Relaxed surfaces of B4O3N2 (P31m)

Miller indices refer to the conventional cell with roughly a = 4.4 Å, c = 16.4 Å. A slab's termination, or an adsorbate's site, needn't be the most stable one. Unless it was free, the lattice is the bulk crystal's, which may come from another functional.

A (0001) slab (12 B, 6 N and 9 O atoms), relaxed in r2SCAN with the first 5 atoms held:
27
Lattice="4.344 0 0 -2.172 3.762 0 0 0 26.3911" pbc="T T F"
O 1.636 0 13.34
B 2.172 1.254 13.346
O -0.818 1.417 13.34
O 1.354 2.345 13.34
B 0 2.508 13.346
N 0 0 6.59
B 2.898 0 6.608
B 0.723 1.252 6.608
N 2.172 1.254 6.616
B -1.449 2.51 6.608
N 0 2.508 6.616
O 2.708 0 9.829
B 2.172 1.254 9.824
O 0.818 1.417 9.829
O -1.354 2.345 9.829
B 0 2.508 9.824
N 0 0 16.572
B 1.444 0 16.572
B -0.722 1.251 16.572
N 2.172 1.254 16.571
N 0 2.508 16.571
B 1.45 2.511 16.572
O 1.636 0 19.805
B 2.172 1.254 19.8
O -0.818 1.417 19.805
O 1.354 2.345 19.805
B 0 2.508 19.8

A (10-10) slab (48 B, 24 N and 36 O atoms), relaxed in r2SCAN:
108
Lattice="4.344 0 0 0 16.4397 0 0 0 27.2997" pbc="T T F"
O 1.3 12.037 6.181
O 2.277 0.819 6.632
O 1.918 7.525 6.74
B 0.947 0.756 7.093
B 2.064 2.118 7.14
N 0.621 2.175 7.071
B 2.017 12.433 7.075
B 0.63 7.377 7.201
N 4.099 8.537 7.325
B 2.659 8.495 7.375
O 0.266 6.24 7.903
O 0.371 16.264 7.92
B 4.244 2.818 8.127
N 2.82 2.873 8.099
O 2.786 12.822 8.081
B 0.475 9.409 8.239
N 1.929 9.408 8.248
B 0.703 6.192 9.203
B 0.807 16.175 9.212
B 2.087 3.227 9.295
N 0.638 3.257 9.299
N 4.097 10.027 9.335
B 2.318 13.216 9.316
O 2.057 6.225 9.416
B 2.652 9.967 9.356
O 0.965 13.354 9.444
O 2.16 16.19 9.426
O 4.229 6.218 10.3
O 4.327 16.117 10.305
O 3.147 13.444 10.363
N 2.813 3.413 10.533
B 4.261 3.4 10.541
B 2.882 6.334 10.496
B 0.478 10.322 10.544
N 1.925 10.366 10.543
B 0.157 13.467 10.543
B 2.983 16.299 10.506
O 2.491 0.153 11.744
O 2.382 6.578 11.748
N 0.643 3.463 11.783
B 2.085 3.463 11.779
B 2.649 10.515 11.781
N 4.095 10.516 11.779
O 0.704 13.57 11.783
B 3.003 0.242 13.007
N 2.816 3.495 13.026
B 4.264 3.49 13.025
B 2.894 6.72 13.009
B 0.477 10.566 13.024
N 1.924 10.584 13.028
B 0.184 13.777 13.024
O 0.012 0.29 13.197
O 4.244 6.798 13.2
O 3.176 13.878 13.19
O 2.184 0.29 14.102
O 2.072 6.798 14.099
O 1.004 13.878 14.11
B 0.831 0.242 14.293
N 0.644 3.495 14.274
B 2.092 3.49 14.275
B 0.722 6.72 14.29
B 2.649 10.566 14.275
N 4.096 10.584 14.271
B 2.356 13.777 14.276
N 2.815 3.463 15.517
B 4.257 3.463 15.52
B 0.477 10.515 15.519
N 1.923 10.516 15.521
O 2.876 13.57 15.517
O 0.319 0.153 15.556
O 0.21 6.578 15.552
N 0.641 3.413 16.766
B 2.089 3.4 16.758
B 0.71 6.334 16.803
B 2.65 10.322 16.756
N 4.097 10.366 16.757
B 2.329 13.467 16.757
B 0.811 16.299 16.794
O 0.975 13.444 16.937
O 2.057 6.218 17
O 2.155 16.117 16.995
O 4.229 6.225 17.883
B 0.48 9.967 17.943
O 3.137 13.354 17.855
O 4.332 16.19 17.873
B 4.259 3.227 18.005
N 2.81 3.257 18
N 1.925 10.027 17.965
B 0.146 13.216 17.983
B 2.875 6.192 18.097
B 2.979 16.175 18.088
B 2.647 9.409 19.061
N 4.101 9.408 19.051
B 2.072 2.818 19.173
N 0.648 2.873 19.201
O 0.614 12.822 19.219
O 2.438 6.24 19.397
O 2.543 16.264 19.38
B 0.487 8.495 19.925
N 1.927 8.537 19.975
B 2.802 7.377 20.099
B 3.119 0.756 20.206
B 4.236 2.118 20.16
N 2.793 2.175 20.229
B 4.189 12.433 20.225
O 4.09 7.525 20.56
O 0.105 0.819 20.668
O 3.472 12.037 21.119

A (0001) slab (12 B, 6 N and 9 O atoms), relaxed in r2SCAN with the first 5 atoms held:
27
Lattice="4.344 0 0 -2.172 3.762 0 0 0 26.1" pbc="T T F"
O 1.635 0 13.051
B 2.172 1.254 13.051
O -0.818 1.416 13.051
O 1.354 2.346 13.051
B 0 2.508 13.051
O 1.636 0 6.59
B 2.172 1.254 6.595
O -0.818 1.417 6.59
O 1.354 2.345 6.59
B 0 2.508 6.595
N 0 0 9.819
B 1.444 0 9.819
B -0.722 1.251 9.819
N 2.172 1.254 9.819
N 0 2.508 9.819
B 1.45 2.511 9.819
N 0 0 16.279
B 2.9 0 16.28
B 0.722 1.251 16.28
N 2.172 1.254 16.28
B -1.45 2.511 16.28
N 0 2.508 16.28
O 2.708 0 19.51
B 2.172 1.254 19.506
O 0.818 1.417 19.51
O -1.354 2.345 19.51
B 0 2.508 19.506

A (2-1-12) slab (72 B, 36 N and 54 O atoms), relaxed in r2SCAN with the first 61 atoms held:
162
Lattice="7.524 0 0 0 17.0039 0 0 0 25.7796" pbc="T T F"
O 2.345 11.84 10.68
O 5.179 11.84 10.68
B 1.254 15.457 10.79
B 6.27 15.457 10.79
B 0 1.755 10.91
B 2.511 1.754 10.915
B 5.013 1.754 10.915
N 0 8.37 11.164
N 2.508 8.37 11.164
N 5.016 8.37 11.164
N 1.254 1.569 11.613
N 3.762 1.57 11.614
N 6.27 1.569 11.613
O 2.346 4.903 11.648
O 5.178 4.903 11.648
O 0 4.831 11.92
B 1.251 8.186 11.862
B 3.762 8.185 11.868
B 6.273 8.186 11.862
B 2.508 11.489 11.988
B 5.016 11.489 11.988
O 1.417 15.106 12.098
O 6.107 15.106 12.098
B 1.254 4.694 12.439
B 6.27 4.694 12.439
O 3.762 15.033 12.37
O 3.762 11.357 12.507
O 1.417 11.285 12.78
O 6.107 11.285 12.78
B 2.508 14.902 12.89
B 5.016 14.902 12.89
B 1.251 1.199 13.015
B 3.762 1.201 13.01
B 6.273 1.199 13.015
N 1.254 7.815 13.264
N 3.762 7.815 13.264
N 6.27 7.815 13.264
N 0 1.015 13.713
N 2.508 1.014 13.713
N 5.016 1.014 13.713
O 1.416 4.348 13.748
O 6.108 4.348 13.748
O 3.762 4.276 14.02
B 0 7.63 13.968
B 2.511 7.631 13.962
B 5.013 7.631 13.962
B 1.254 10.934 14.088
B 6.27 10.934 14.088
O 2.345 14.551 14.197
O 5.179 14.551 14.197
B 2.508 4.139 14.539
B 5.016 4.139 14.539
O 0 14.479 14.47
O 0 10.802 14.607
O 2.345 10.73 14.88
O 5.179 10.73 14.88
B 1.254 14.347 14.99
B 6.27 14.347 14.99
B 0 0.646 15.11
B 2.511 0.644 15.115
B 5.013 0.644 15.115
O 2.343 5.602 7.474
O 5.181 5.602 7.474
B 2.502 4.232 7.619
B 5.022 4.232 7.619
N 0 10.679 7.571
B 0 4.143 7.687
N 1.257 3.501 7.833
N 6.267 3.501 7.833
N 3.762 3.573 7.819
O 0 5.638 7.799
N 2.504 10.886 7.859
N 5.019 10.886 7.859
O 3.762 13.004 7.925
O 1.238 15.96 8.015
O 6.285 15.96 8.015
B 1.19 10.206 8.09
B 6.334 10.206 8.09
B 2.586 12.286 8.086
B 4.937 12.286 8.086
O 3.762 16.005 8.143
B 3.762 10.247 8.188
B 1.36 5.907 8.368
B 6.164 5.907 8.368
B 0 15.819 8.543
B 2.492 15.863 8.701
B 5.032 15.863 8.701
O 1.554 12.956 8.777
O 5.969 12.956 8.777
B 1.257 2.521 8.916
B 6.267 2.521 8.916
B 3.762 2.579 8.906
N 1.256 9.131 9.137
N 3.762 9.142 9.136
N 6.268 9.131 9.137
N 0 2.123 9.501
N 2.514 2.172 9.512
N 5.01 2.172 9.512
O 1.437 5.962 9.689
O 6.087 5.962 9.689
B 0 8.85 9.796
B 2.504 8.867 9.795
B 5.02 8.867 9.794
O 3.762 5.804 9.981
B 1.262 12.372 9.987
B 6.263 12.372 9.986
O 2.355 15.724 10.047
O 5.169 15.723 10.048
O 0 15.552 10.102
B 2.52 5.592 10.501
B 5.004 5.592 10.501
O 0 12.44 10.534
N 0.008 7.272 15.343
N 2.525 7.254 15.356
N 5.017 7.272 15.359
N 1.257 0.535 15.793
N 3.762 0.508 15.803
N 6.266 0.528 15.794
O 2.309 3.856 15.853
O 5.215 3.859 15.853
B 1.267 7.259 16.051
B 3.772 7.28 16.112
B 6.28 7.263 16.058
B 4.991 10.439 16.217
O 0 4.223 16.332
B 2.663 10.938 16.281
O 1.518 13.975 16.259
O 6.079 14.003 16.301
O 3.196 12.293 16.533
O 3.764 10.069 16.627
B 2.8 13.558 16.579
B 1.249 3.858 16.772
B 6.275 3.859 16.773
O 3.781 14.479 16.95
O 6.032 10.538 17.114
B 5.017 13.977 17.131
B 3.76 0.926 17.212
O 1.509 10.713 17.222
B 1.198 0.823 17.275
B 6.326 0.827 17.274
N 1.271 7.507 17.471
N 6.286 7.508 17.476
N 3.785 7.492 17.557
N 2.503 1.293 17.815
N 5.019 1.293 17.815
B 0.013 8.027 17.914
N 7.523 0.861 17.957
O 1.527 3.519 18.045
O 5.996 3.518 18.045
B 2.529 8.004 18.036
B 5.046 8.015 18.053
B 1.401 9.848 18.199
B 2.582 2.64 18.3
B 4.94 2.64 18.3
B 6.14 10.014 18.441
O 5.307 13.355 18.395
O 0.041 9.317 18.55
O 3.761 3.181 18.762
O 2.381 9.12 18.834
B 5.801 12.264 18.799
O 5.193 9.085 18.893
O 6.234 11.223 19.368

A (2-1-11) slab (72 B, 36 N and 54 O atoms), relaxed in r2SCAN with the first 56 atoms held:
162
Lattice="7.524 0 0 3.762 16.5826 0 0 0 26.0997" pbc="T T F"
B 6.27 5.667 10.897
B 8.778 5.667 10.897
N 3.762 8.867 11.319
N 6.27 8.868 11.319
N 8.778 8.868 11.319
O 5.179 15.667 11.393
O 9.869 15.667 11.393
B 6.27 12.066 11.742
B 8.778 12.066 11.742
O 7.524 15.63 11.672
B 1.251 2.273 11.911
B 3.762 2.274 11.905
B 6.273 2.273 11.911
B 2.511 8.773 12.035
B 5.013 8.773 12.035
B 7.524 8.773 12.041
O 1.416 5.489 12.239
O 6.108 5.489 12.239
B 6.27 15.565 12.204
B 8.778 15.565 12.204
O 7.524 12 12.274
O 3.762 5.452 12.518
N 2.508 2.178 12.627
N 5.016 2.178 12.627
N 7.524 2.179 12.627
O 5.179 11.963 12.554
O 9.869 11.963 12.554
B 2.508 5.382 13.05
B 5.016 5.382 13.05
N 2.508 8.583 13.473
N 5.016 8.583 13.473
N 7.524 8.583 13.473
O 6.107 15.382 13.546
O 8.941 15.382 13.546
O 3.762 15.345 13.826
B 5.016 11.781 13.895
B 10.032 11.781 13.895
B 2.511 1.988 14.064
B 5.013 1.988 14.064
B 7.524 1.989 14.058
B 3.762 8.488 14.194
B 6.273 8.489 14.189
B 8.775 8.489 14.189
O 2.346 5.205 14.393
O 5.178 5.205 14.393
O 3.762 11.716 14.427
B 5.016 15.28 14.358
B 10.032 15.28 14.358
O 7.524 5.168 14.671
O 6.107 11.679 14.707
O 8.941 11.679 14.707
N 1.254 1.893 14.78
N 3.762 1.894 14.78
N 6.27 1.893 14.78
B 1.254 5.098 15.203
B 6.27 5.098 15.203
N 3.762 10.115 7.237
O 1.424 0.005 7.282
O 6.1 0.006 7.282
O 7.524 12.559 7.406
N 6.28 10.436 7.572
N 8.767 10.436 7.573
B 6.347 11.875 7.642
B 8.701 11.875 7.642
O 7.524 16.426 7.571
B 1.26 1.236 7.922
B 6.264 1.236 7.922
B 2.585 9.837 7.889
B 4.939 9.837 7.889
B 7.524 9.857 7.929
B 3.762 1.307 8.001
B 6.171 15.988 8.001
B 8.877 15.988 8.001
O 6.272 6.751 8.126
O 8.776 6.751 8.126
O 5.286 12.567 8.2
O 9.762 12.567 8.2
O 3.762 6.518 8.265
N 2.503 1.829 8.387
N 5.021 1.829 8.386
N 7.524 1.764 8.351
B 7.524 7.247 8.442
B 2.462 6.426 8.804
B 5.062 6.427 8.804
N 7.524 8.719 9.066
N 2.514 9.126 9.204
N 5.01 9.126 9.204
O 6.081 15.379 9.182
O 8.967 15.379 9.182
B 5.02 12.458 9.532
B 10.027 12.458 9.532
O 3.762 15.492 9.51
B 7.524 2.271 9.739
B 2.507 2.312 9.773
B 5.017 2.312 9.773
B 6.226 8.936 9.891
B 8.822 8.936 9.892
B 3.762 9.035 9.909
O 3.762 12.612 10.048
O 2.327 5.895 10.064
O 5.197 5.895 10.065
B 5.003 15.501 10.07
B 10.045 15.501 10.07
O 7.524 5.703 10.341
O 6.086 12.24 10.385
O 8.961 12.241 10.385
N 1.248 2.408 10.451
N 3.762 2.422 10.46
N 6.276 2.408 10.451
N 3.746 8.209 15.584
N 6.262 8.247 15.597
N 8.751 8.381 15.603
O 5.211 14.975 15.662
O 9.835 14.985 15.665
O 7.524 14.468 15.925
B 6.233 11.425 16.069
B 8.757 11.491 16.063
B 1.261 1.558 16.212
B 3.759 1.555 16.205
B 6.268 1.557 16.21
B 5.003 8.092 16.3
B 2.485 8.348 16.299
B 7.504 8.296 16.353
O 6.101 4.804 16.52
B 6.277 14.583 16.484
B 8.768 14.593 16.487
O 1.573 5.204 16.551
O 7.496 11.378 16.577
N 2.507 1.313 16.853
N 5.018 1.343 16.863
N 7.525 1.381 16.891
O 3.768 4.303 16.868
O 5.161 11.211 16.885
O 9.822 11.391 16.897
B 2.814 5.229 17.182
B 5.059 4.394 17.314
N 4.975 7.91 17.724
N 2.467 8.415 17.719
N 7.458 8.479 17.78
O 5.985 14.277 17.766
O 9.052 14.296 17.772
B 7.527 0.425 18.006
B 3.564 7.514 18.022
B 2.556 0.465 18.084
B 4.969 0.475 18.089
O 3.241 6.182 18.102
B 6.084 8.769 18.23
B 8.743 9.023 18.235
B 4.893 10.777 18.174
B 9.981 10.921 18.183
B 4.932 14.991 18.356
B 10.11 15.001 18.361
N 5.016 16.417 18.413
N 10.034 16.428 18.417
O 5.386 4.069 18.61
O 3.756 14.312 18.585
N 3.764 0.149 18.675
O 5.784 9.949 18.835
O 8.931 10.242 18.81
O 3.685 11.005 18.764
B 6.614 4.106 19.101
O 7.731 4.152 19.57
